Relaxed surfaces of AgCoO2 (R-3m)

Miller indices refer to the conventional cell with roughly a = 2.9 Å, c = 18.2 Å. A slab's termination, or an adsorbate's site, needn't be the most stable one. Unless it was free, the lattice is the bulk crystal's, which may come from another functional.

A (01-12) slab (7 Ag, 7 Co and 14 O atoms), relaxed in r2SCAN+rVV10:
28
Lattice="2.8475 0 0 0 6.3433 0 0 0 29.7823" pbc="T T F"
O 0 3.119 7.322
Ag 0 5.155 7.702
Co 1.424 2.062 7.84
O 0 0.838 8.256
O 1.424 2.399 9.635
Co 0 1.264 10.136
Ag 1.424 4.464 10.089
O 1.424 0.134 10.676
O 0 1.755 11.972
Co 1.424 0.619 12.514
Ag 0 3.797 12.493
O 0 5.826 13.055
O 1.424 1.113 14.349
Ag 1.424 3.148 14.891
Co 0 6.319 14.891
O 1.424 5.182 15.433
O 0 0.47 16.728
Ag 0 2.499 17.289
Co 1.424 5.676 17.268
O 0 4.541 17.81
O 1.424 6.161 19.106
Co 0 5.032 19.646
Ag 1.424 1.831 19.693
O 1.424 3.896 20.147
O 0 5.457 21.527
Co 1.424 4.233 21.942
Ag 0 1.14 22.081
O 0 3.177 22.46

A (11-20) slab (8 Ag, 8 Co and 16 O atoms), relaxed in r2SCAN+rVV10:
32
Lattice="4.932 0 0 1.644 6.1265 0 0 0 24.3662" pbc="T T F"
Ag 0 0 7.209
O 4.836 2.079 7.239
O 1.74 4.047 7.239
Co 3.288 3.063 7.353
Ag 2.466 0 8.545
O 2.437 2.117 8.639
Co 0.822 3.063 8.588
O 4.139 4.01 8.639
Ag 0 0 10.033
O 4.931 2.108 10.052
Co 3.288 3.063 10.07
O 1.645 4.019 10.052
Ag 2.466 0 11.455
O 2.464 2.107 11.472
Co 0.822 3.063 11.463
O 4.112 4.019 11.472
Ag 0 0 12.911
O 4.93 2.107 12.894
Co 3.288 3.063 12.903
O 1.646 4.019 12.894
Ag 2.466 0 14.333
O 2.465 2.108 14.314
Co 0.822 3.063 14.296
O 4.111 4.019 14.314
O 4.903 2.117 15.727
O 1.673 4.01 15.727
Ag 0 0 15.821
Co 3.288 3.063 15.778
Co 0.822 3.063 17.013
O 2.37 2.079 17.127
O 4.206 4.047 17.127
Ag 2.466 0 17.157

A (01-12) slab (10 Ag, 10 Co and 20 O atoms), relaxed in r2SCAN+rVV10 with the first 10 atoms held:
40
Lattice="2.8475 0 0 0 6.3433 0 0 0 36.9275" pbc="T T F"
O 1.424 5.182 15.437
O 0 0.474 16.727
Ag 0 2.509 17.273
Co 1.424 5.68 17.273
O 0 4.543 17.819
O 1.424 6.178 19.109
Ag 1.424 1.869 19.655
Co 0 5.041 19.655
O 1.424 3.904 20.201
O 0 5.539 21.49
O 0 3.113 7.32
Ag 0 5.15 7.701
Co 1.424 2.057 7.839
O 0 0.833 8.255
O 1.424 2.395 9.633
Co 0 1.26 10.135
Ag 1.424 4.461 10.088
O 1.424 0.131 10.676
O 0 1.752 11.971
Co 1.424 0.617 12.514
Ag 0 3.796 12.49
O 0 5.824 13.056
O 1.424 1.113 14.348
Ag 1.424 3.151 14.883
Co 0 6.32 14.893
Ag 0 1.228 22.044
Co 1.424 4.402 22.035
O 0 3.265 22.579
O 1.424 4.897 23.872
Ag 1.424 0.582 24.438
Co 0 3.761 24.413
O 1.424 2.626 24.957
O 0 4.247 26.251
Co 1.424 3.118 26.792
Ag 0 6.261 26.84
O 0 1.983 27.294
O 1.424 3.545 28.673
Co 0 2.321 29.089
Ag 1.424 5.572 29.227
O 1.424 1.265 29.607
